Relaxed structures: I41/amd TiO2(101) on Pnnm FeAs2(010)

3 cells of TiO2(101) on 4 of FeAs2(010), with [1-3-1] along [102]; the film is strained by +2.4% and +0.9% in the plane and −1.3% along its normal. The learned potential PET-MAD placed the film on the substrate, for up to three pairs of terminations. DFT then relaxed up to 6 Å on each side of the interface, with the rest of the substrate held and the rest of the film rigid, and the same atoms of each slab alone.

The interface (64 As, 32 Fe, 72 O and 36 Ti atoms), relaxed in r2SCAN+rVV10:
204
Lattice="5.7271 5.2411 0 -5.7271 5.2411 0 0 0 57.6" pbc="T T F"
As -2.861 4.291 7.101
As 0.003 4.291 7.101
As 2.867 4.291 7.101
As 0.003 9.532 7.101
Fe -1.433 2.688 8.06
Fe 1.431 2.688 8.06
Fe -1.433 7.929 8.06
Fe 1.431 7.929 8.06
As 0.005 0.962 8.744
As -2.859 6.203 8.744
As 0.005 6.203 8.744
As 2.868 6.203 8.744
As -1.43 3.563 10.132
As 1.433 3.563 10.132
As -1.43 8.804 10.132
As 1.433 8.804 10.132
Fe 0.003 0.005 10.92
Fe -2.861 5.246 10.92
Fe 0.003 5.246 10.92
Fe 2.866 5.246 10.92
As -1.43 1.667 11.737
As 1.434 1.667 11.737
As -1.43 6.908 11.737
As 1.434 6.908 11.737
As -2.864 4.306 13.057
As 0 4.306 13.057
As 2.864 4.306 13.057
As 0 9.547 13.057
Fe -1.432 2.621 13.875
Fe 1.432 2.621 13.875
Fe -1.432 7.862 13.875
Fe 1.432 7.862 13.875
As 0 0.936 14.693
As -2.864 6.177 14.693
As 0 6.177 14.693
As 2.864 6.177 14.693
As -1.432 3.556 16.033
As 1.432 3.556 16.033
As -1.432 8.797 16.033
As 1.432 8.797 16.033
Fe 0 0 16.851
Fe -2.864 5.241 16.851
Fe 0 5.241 16.851
Fe 2.864 5.241 16.851
As -1.432 1.685 17.669
As 1.432 1.685 17.669
As -1.432 6.926 17.669
As 1.432 6.926 17.669
As -2.864 4.306 19.009
As 0 4.306 19.009
As 2.864 4.306 19.009
As 0 9.547 19.009
Fe -1.432 2.621 19.827
Fe 1.432 2.621 19.827
Fe -1.432 7.862 19.827
Fe 1.432 7.862 19.827
As 0 0.936 20.645
As -2.864 6.177 20.645
As 0 6.177 20.645
As 2.864 6.177 20.645
As -1.432 3.556 21.985
As 1.432 3.556 21.985
As -1.432 8.797 21.985
As 1.432 8.797 21.985
Fe 0 0 22.803
Fe -2.864 5.241 22.803
Fe 0 5.241 22.803
Fe 2.864 5.241 22.803
As -1.432 1.685 23.621
As 1.432 1.685 23.621
As -1.432 6.926 23.621
As 1.432 6.926 23.621
As 2.863 4.275 24.932
As -2.864 4.319 24.979
As 0.006 4.304 24.965
As -0.006 9.545 24.965
Fe -1.429 2.642 25.78
Fe 1.428 2.606 25.772
Fe -1.429 7.847 25.772
Fe 1.429 7.883 25.78
As 2.863 6.176 26.516
As -0.009 0.938 26.607
As -2.864 6.181 26.645
As 0.008 6.179 26.608
As 1.428 3.538 27.91
As -1.429 8.779 27.911
As -1.427 3.62 27.964
As 1.426 8.859 27.963
Fe 2.863 5.247 28.54
Fe 0.088 5.29 28.74
Fe 5.64 5.29 28.738
Fe -2.866 5.319 28.858
As -1.558 1.711 29.469
As 1.34 1.734 29.541
As -1.342 6.974 29.541
As 1.559 6.953 29.472
O -2.867 4.561 30.873
O 0.772 4.581 30.998
O 4.947 4.58 30.999
Ti -2.868 2.928 31.799
Ti 0.944 2.964 31.926
Ti -0.952 8.205 31.927
O -2.867 7.732 31.986
O -0.912 2.544 32.143
O 0.903 7.785 32.144
O 2.86 6.204 32.277
O 0.959 0.937 32.414
O -0.968 6.177 32.414
Ti -2.867 5.822 32.531
Ti 0.932 5.845 32.543
Ti 4.788 5.845 32.543
O -2.869 4.003 33.331
O 1.101 4.055 33.409
O -1.109 9.296 33.41
O -0.956 0.966 34.485
O -2.868 6.19 34.46
O 0.948 6.206 34.485
Ti -2.868 4.375 35.25
Ti 0.957 4.373 35.291
Ti 4.762 4.373 35.291
O -0.955 3.975 35.383
O 0.946 9.216 35.383
O 2.859 3.981 35.49
O 0.949 2.475 35.9
O -0.957 7.716 35.9
O 2.86 7.735 35.906
Ti -0.96 2.112 36.05
Ti -2.869 7.353 36.05
Ti 0.949 7.353 36.05
O -2.868 5.485 36.804
O 0.95 5.485 36.804
O 4.768 5.485 36.804
O -0.957 2.416 37.95
O -2.866 7.657 37.95
O 0.952 7.657 37.95
Ti -2.864 5.79 38.702
Ti 0.955 5.79 38.702
Ti 4.773 5.79 38.702
O -4.777 5.403 38.849
O -0.959 5.403 38.849
O 2.859 5.403 38.849
O -2.867 3.929 39.378
O 0.951 3.929 39.378
O -0.958 9.17 39.378
Ti -0.96 3.543 39.523
Ti 2.858 3.543 39.523
Ti 0.949 8.784 39.523
O -0.959 1.676 40.276
O -2.868 6.917 40.276
O 0.95 6.917 40.276
O -0.957 3.848 41.423
O 2.861 3.848 41.423
O 0.952 9.089 41.423
Ti -0.955 1.981 42.175
Ti -2.864 7.222 42.175
Ti 0.955 7.222 42.175
O 0.95 1.594 42.322
O -0.959 6.835 42.322
O 2.859 6.835 42.322
O -2.867 5.361 42.851
O 0.951 5.361 42.851
O 4.769 5.361 42.851
Ti -4.778 4.975 42.996
Ti -0.96 4.975 42.996
Ti 2.858 4.975 42.996
O -0.959 3.108 43.749
O 2.859 3.108 43.749
O 0.95 8.349 43.749
O -4.775 5.28 44.896
O -0.957 5.28 44.896
O 2.861 5.28 44.896
Ti -0.955 3.413 45.648
Ti 2.864 3.413 45.648
Ti 0.955 8.654 45.648
O -2.868 3.026 45.794
O 0.95 3.026 45.794
O -0.959 8.267 45.794
O -0.959 1.539 46.272
O -2.868 6.78 46.272
O 0.95 6.78 46.272
Ti 0.953 1.127 46.409
Ti -0.956 6.368 46.409
Ti 2.862 6.368 46.409
O -4.778 4.581 47.236
O -0.96 4.581 47.236
O 2.858 4.581 47.236
O 0.951 1.585 48.293
O -0.958 6.826 48.293
O 2.86 6.826 48.293
O -2.868 4.558 49.321
O 0.95 4.558 49.321
O 4.768 4.558 49.321
Ti -4.779 4.949 49.264
Ti -0.961 4.949 49.264
Ti 2.857 4.949 49.264
Ti 0.951 2.555 49.78
Ti -0.958 7.796 49.78
Ti 2.86 7.796 49.78
O -0.959 3.073 49.967
O 2.859 3.073 49.967
O 0.95 8.314 49.967
O 0.949 0.95 50.65
O -0.96 6.191 50.65
O 2.858 6.191 50.65

The strained slab of I41/amd TiO2(101) alone (72 O and 36 Ti atoms), relaxed in r2SCAN+rVV10:
108
Lattice="5.7271 5.2411 0 -5.7271 5.2411 0 0 0 33.6" pbc="T T F"
O -2.87 4.673 7
O 0.948 4.673 7
O 4.766 4.673 7
O -0.961 2.54 7.683
O -2.87 7.782 7.683
O 0.948 7.782 7.683
Ti -2.87 3.07 7.855
Ti 0.948 3.07 7.855
Ti -0.961 8.311 7.855
O 0.948 1.064 8.326
O -0.961 6.305 8.326
O 2.857 6.305 8.326
Ti -2.87 5.92 8.391
Ti 0.948 5.92 8.391
Ti 4.766 5.92 8.391
O -2.87 4.025 9.352
O 0.948 4.024 9.352
O -0.961 9.266 9.352
O -0.961 1.034 10.409
O -2.87 6.275 10.409
O 0.948 6.275 10.409
Ti -2.869 4.494 11.236
Ti 0.949 4.494 11.236
Ti 4.767 4.494 11.236
O -0.961 4.078 11.371
O 2.857 4.078 11.371
O 0.948 9.319 11.371
O 0.949 2.579 11.867
O -0.96 7.82 11.867
O 2.858 7.82 11.867
Ti -0.961 2.212 11.998
Ti -2.87 7.453 11.998
Ti 0.948 7.453 11.998
O -2.869 5.586 12.751
O 0.949 5.586 12.751
O 4.767 5.586 12.751
O -0.958 2.517 13.898
O -2.867 7.758 13.898
O 0.951 7.758 13.898
Ti -2.865 5.891 14.649
Ti 0.953 5.891 14.649
Ti 4.771 5.891 14.649
O -4.779 5.504 14.796
O -0.96 5.504 14.796
O 2.858 5.504 14.796
O -2.869 4.03 15.326
O 0.95 4.029 15.326
O -0.96 9.271 15.326
Ti -0.961 3.644 15.471
Ti 2.857 3.644 15.471
Ti 0.948 8.885 15.471
O -0.96 1.777 16.224
O -2.869 7.018 16.224
O 0.949 7.018 16.224
O -0.958 3.949 17.371
O 2.86 3.949 17.371
O 0.951 9.19 17.371
Ti -0.956 2.082 18.122
Ti -2.865 7.323 18.122
Ti 0.953 7.323 18.122
O 0.949 1.694 18.269
O -0.96 6.935 18.269
O 2.858 6.935 18.269
O -2.869 5.461 18.799
O 0.95 5.461 18.799
O 4.768 5.461 18.799
Ti -4.779 5.076 18.944
Ti -0.961 5.076 18.944
Ti 2.857 5.076 18.944
O -0.96 3.208 19.697
O 2.858 3.208 19.697
O 0.949 8.45 19.697
O -4.776 5.381 20.843
O -0.958 5.381 20.843
O 2.86 5.381 20.843
Ti -0.956 3.513 21.595
Ti 2.862 3.513 21.595
Ti 0.953 8.755 21.595
O -2.87 3.126 21.742
O 0.949 3.126 21.742
O -0.96 8.367 21.742
O -0.96 1.64 22.22
O -2.869 6.881 22.22
O 0.949 6.881 22.22
Ti 0.952 1.228 22.357
Ti -0.957 6.469 22.357
Ti 2.861 6.469 22.357
O -4.779 4.681 23.184
O -0.961 4.681 23.184
O 2.857 4.681 23.184
O 0.95 1.686 24.24
O -0.959 6.927 24.24
O 2.859 6.927 24.24
Ti -4.78 5.05 25.212
Ti -0.962 5.05 25.212
Ti 2.856 5.05 25.212
O -2.869 4.659 25.269
O 0.949 4.659 25.269
O 4.767 4.659 25.269
Ti -2.869 2.656 25.728
Ti 0.949 2.656 25.728
Ti -0.96 7.897 25.728
O -0.96 3.173 25.915
O 2.858 3.173 25.915
O 0.949 8.414 25.915
O 0.947 1.05 26.597
O -0.962 6.292 26.597
O 2.856 6.292 26.597
